Relaxed structures: Pm-3m VIr3(100) on Cmce Bi2TeO6(010)

2 cells of VIr3(100) on 1 of Bi2TeO6(010), with [01-1] along [100]; the film is strained by +0.0% and −0.2% in the plane and +0.2% along its normal. The learned potential PET-MAD placed the film on the substrate, for up to three pairs of terminations. DFT then relaxed up to 6 Å on each side of the interface, with the rest of the substrate held and the rest of the film rigid, and the same atoms of each slab alone.

The interface (12 Bi, 24 Ir, 36 O, 6 Te and 8 V atoms), relaxed in r2SCAN+rVV10:
86
Lattice="5.362 0 0 0 5.3732 0 0 0 53.76" pbc="T T F"
O 1.271 0.973 7.154
O 3.954 1.718 7.152
Bi 2.907 0.309 8.203
Bi 0.225 2.377 8.211
O 5.21 0.562 9.476
O 2.529 2.119 9.479
O 4.227 3.772 10.795
O 1.545 4.286 10.794
Te 5.325 0.004 11.285
Te 2.643 2.679 11.286
O 1.063 1.587 11.749
O 3.744 1.099 11.752
O 2.681 3.08 13.123
O 0 4.98 13.123
Bi 0 2.739 14.137
Bi 2.681 5.321 14.137
O 1.341 1.343 15.443
O 4.021 1.343 15.443
O 1.341 4.03 15.404
O 4.021 4.03 15.404
Bi 0 0.052 16.71
Bi 2.681 2.635 16.71
O 2.681 0.393 17.724
O 0 2.293 17.724
O 1.341 4.03 19.105
O 4.021 4.03 19.105
Te 2.681 0 19.546
Te 0 2.687 19.546
O 1.341 1.343 19.988
O 4.021 1.343 19.988
O 0 3.08 21.368
O 2.681 4.98 21.368
Bi 2.681 2.739 22.382
Bi 0 5.321 22.382
O 1.341 4.03 23.65
O 4.021 4.03 23.65
O 1.341 1.343 23.688
O 4.021 1.343 23.688
Bi 2.681 0.052 24.956
Bi 0 2.635 24.956
O 0 0.393 25.97
O 2.681 2.293 25.97
O 4.331 3.757 27.409
O 1.617 4.276 27.383
Te 0.034 0 27.802
Te 2.711 2.688 27.799
O 3.834 1.097 28.222
O 1.11 1.618 28.228
O 2.832 3.133 29.615
O 0.097 4.929 29.644
Bi 5.038 2.896 30.34
Bi 2.591 0.573 31.34
O 1.221 3.162 32.048
O 3.978 3.811 32.006
Ir 3.936 1.98 33.402
V 1.229 2.135 33.488
Ir 1.261 4.855 33.451
V 4.009 4.743 33.554
Ir 2.611 0.732 35.339
Ir 5.285 0.738 35.331
Ir 2.609 3.417 35.286
Ir 5.288 3.409 35.302
Ir 3.945 2.085 37.237
Ir 1.268 4.762 37.231
V 1.275 2.059 37.299
V 3.944 4.793 37.279
Ir 2.608 0.737 39.134
Ir 5.288 0.735 39.134
Ir 2.607 3.422 39.134
Ir 5.289 3.423 39.134
V 1.267 2.08 41.037
Ir 3.949 2.08 41.037
Ir 1.268 4.767 41.037
V 3.948 4.766 41.037
Ir 2.61 0.736 42.914
Ir 5.289 0.736 42.915
Ir 2.607 3.422 42.915
Ir 5.29 3.422 42.914
Ir 3.949 2.079 44.84
Ir 1.268 4.766 44.84
V 1.272 2.079 44.904
V 3.953 4.765 44.904
Ir 2.612 0.732 46.624
Ir 5.292 0.737 46.625
Ir 2.611 3.424 46.625
Ir 5.293 3.418 46.624

The strained slab of Pm-3m VIr3(100) alone (24 Ir and 8 V atoms), relaxed in r2SCAN+rVV10:
32
Lattice="5.362 0 0 0 5.3732 0 0 0 26.88" pbc="T T F"
Ir 3.968 2.096 6.891
Ir 1.287 4.783 6.891
V 1.289 2.098 6.967
V 3.969 4.785 6.967
Ir 2.628 0.754 8.733
Ir 5.309 0.753 8.733
Ir 2.628 3.44 8.733
Ir 5.309 3.44 8.733
V 1.289 2.098 10.715
Ir 3.968 2.097 10.653
Ir 1.287 4.784 10.653
V 3.97 4.784 10.715
Ir 2.628 0.754 12.55
Ir 5.308 0.753 12.55
Ir 2.627 3.44 12.55
Ir 5.309 3.441 12.55
V 1.287 2.097 14.453
Ir 3.969 2.098 14.453
Ir 1.288 4.784 14.453
V 3.968 4.784 14.453
Ir 2.63 0.753 16.33
Ir 5.309 0.753 16.332
Ir 2.627 3.44 16.332
Ir 5.311 3.44 16.33
V 1.292 2.096 18.32
Ir 3.969 2.097 18.256
Ir 1.288 4.783 18.256
V 3.973 4.783 18.32
Ir 2.632 0.749 20.041
Ir 5.312 0.755 20.041
Ir 2.631 3.442 20.041
Ir 5.313 3.436 20.041
